Relaxed crystal structures

BaSm2Mo4O16 (C2/c), relaxed in r2SCAN:
{"group": "C2/c", "cell": {"a": 5.294, "b": 12.707, "c": 19.484, "beta": 91.54}, "sites": [["Ba", "4e", 0, 0.0321, 0.25], ["Sm", "8f", 0.0022, 0.1477, 0.4673], ["Mo", "8f", 0.0031, 0.2582, 0.8502], ["Mo", "8f", 0.0106, 0.4408, 0.0917], ["O", "8f", 0.1228, 0.4156, 0.331], ["O", "8f", 0.129, 0.1383, 0.8255], ["O", "8f", 0.1536, 0.3305, 0.0458], ["O", "8f", 0.1629, 0.2404, 0.5686], ["O", "8f", 0.2091, 0.3037, 0.7117], ["O", "8f", 0.2287, 0.455, 0.604], ["O", "8f", 0.2421, 0.15, 0.1352], ["O", "8f", 0.2477, 0.0174, 0.536]]}

Li12Mo5O17 (P-1), relaxed in r2SCAN:
{"group": "P-1", "cell": {"a": 6.519, "b": 8.789, "c": 11.575, "alpha": 102.89, "beta": 96.22, "gamma": 108.27}, "sites": [["Li", "2i", 0.0126, 0.1546, 0.074], ["Li", "2i", 0.0488, 0.6582, 0.5812], ["Li", "2i", 0.1006, 0.4957, 0.2217], ["Li", "2i", 0.1329, 0.9729, 0.7243], ["Li", "2i", 0.19, 0.8074, 0.3759], ["Li", "2i", 0.2447, 0.6407, 0.0163], ["Li", "2i", 0.3089, 0.7755, 0.8235], ["Li", "2i", 0.3555, 0.601, 0.4504], ["Li", "2i", 0.389, 0.0994, 0.9536], ["Li", "2i", 0.4307, 0.9301, 0.5957], ["Li", "2i", 0.4556, 0.4338, 0.0985], ["Li", "2i", 0.49, 0.7549, 0.2385], ["Mo", "2i", 0.1259, 0.2954, 0.8817], ["Mo", "2i", 0.2102, 0.1505, 0.53], ["Mo", "2i", 0.2481, 0.425, 0.6528], ["Mo", "2i", 0.2628, 0.9589, 0.1633], ["Mo", "2i", 0.316, 0.2599, 0.2914], ["O", "2i", 0.0326, 0.2567, 0.2515], ["O", "2i", 0.0628, 0.0629, 0.8891], ["O", "2i", 0.0391, 0.5787, 0.3997], ["O", "2i", 0.1147, 0.9061, 0.5423], ["O", "2i", 0.1128, 0.3906, 0.0317], ["O", "2i", 0.1829, 0.7249, 0.1932], ["O", "2i", 0.1616, 0.2081, 0.7003], ["O", "2i", 0.2191, 0.5126, 0.8295], ["O", "2i", 0.2379, 0.0541, 0.3476], ["O", "2i", 0.291, 0.3618, 0.4758], ["O", "2i", 0.2845, 0.8707, 1.0008], ["O", "2i", 0.359, 0.1946, 0.1271], ["O", "2i", 0.3698, 0.6723, 0.6389], ["O", "2i", 0.4276, 0.5064, 0.2838], ["O", "2i", 0.4344, 0.0009, 0.7767], ["O", "2i", 0.4381, 0.33, 0.9202], ["O", "2i", 0.4923, 0.8332, 0.4282]]}

Na6U2Mo4O21 (P-1), relaxed in r2SCAN:
{"group": "P-1", "cell": {"a": 7.621, "b": 8.133, "c": 8.692, "alpha": 72.58, "beta": 79.51, "gamma": 65.31}, "sites": [["Na", "2i", 0.0473, 0.7589, 0.5096], ["Na", "2i", 0.2703, 0.0928, 0.1534], ["Na", "2i", 0.456, 0.3965, 0.8501], ["U", "2i", 0.2159, 0.9205, 0.8144], ["Mo", "2i", 0.0649, 0.5797, 0.1444], ["Mo", "2i", 0.44, 0.2522, 0.5169], ["O", "1a", 0, 0, 0], ["O", "2i", 0.0026, 0.2639, 0.7327], ["O", "2i", 0.0408, 0.9103, 0.7013], ["O", "2i", 0.1488, 0.3559, 0.2732], ["O", "2i", 0.1514, 0.3627, 0.9455], ["O", "2i", 0.2576, 0.6293, 0.0043], ["O", "2i", 0.2723, 0.4603, 0.5539], ["O", "2i", 0.3257, 0.0842, 0.572], ["O", "2i", 0.3855, 0.8169, 0.3461], ["O", "2i", 0.3989, 0.9256, 0.9231], ["O", "2i", 0.4518, 0.6978, 0.6871]]}

Sc2MoO6 (P42/mnm), relaxed in r2SCAN:
{"group": "P4_2/mnm", "cell": {"a": 4.752, "c": 9.309}, "sites": [["Sc", "4e", 0, 0, 0.3333], ["Mo", "2a", 0, 0, 0], ["O", "4f", 0.2875, 0.2875, 0], ["O", "8j", 0.3101, 0.3101, 0.3472]]}

Sc2MoO6 (P321), relaxed in r2SCAN:
{"group": "P321", "cell": {"a": 8.716, "c": 4.77}, "sites": [["Sc", "3e", 0.3663, 0, 0], ["Sc", "3f", 0.7025, 0, 0.5], ["Mo", "1a", 0, 0, 0], ["Mo", "2d", "1/3", "2/3", 0.4998], ["O", "6g", 0.1211, 0.9119, 0.7773], ["O", "6g", 0.4191, 0.5436, 0.7248], ["O", "6g", 0.5431, 0.7663, 0.2743]]}
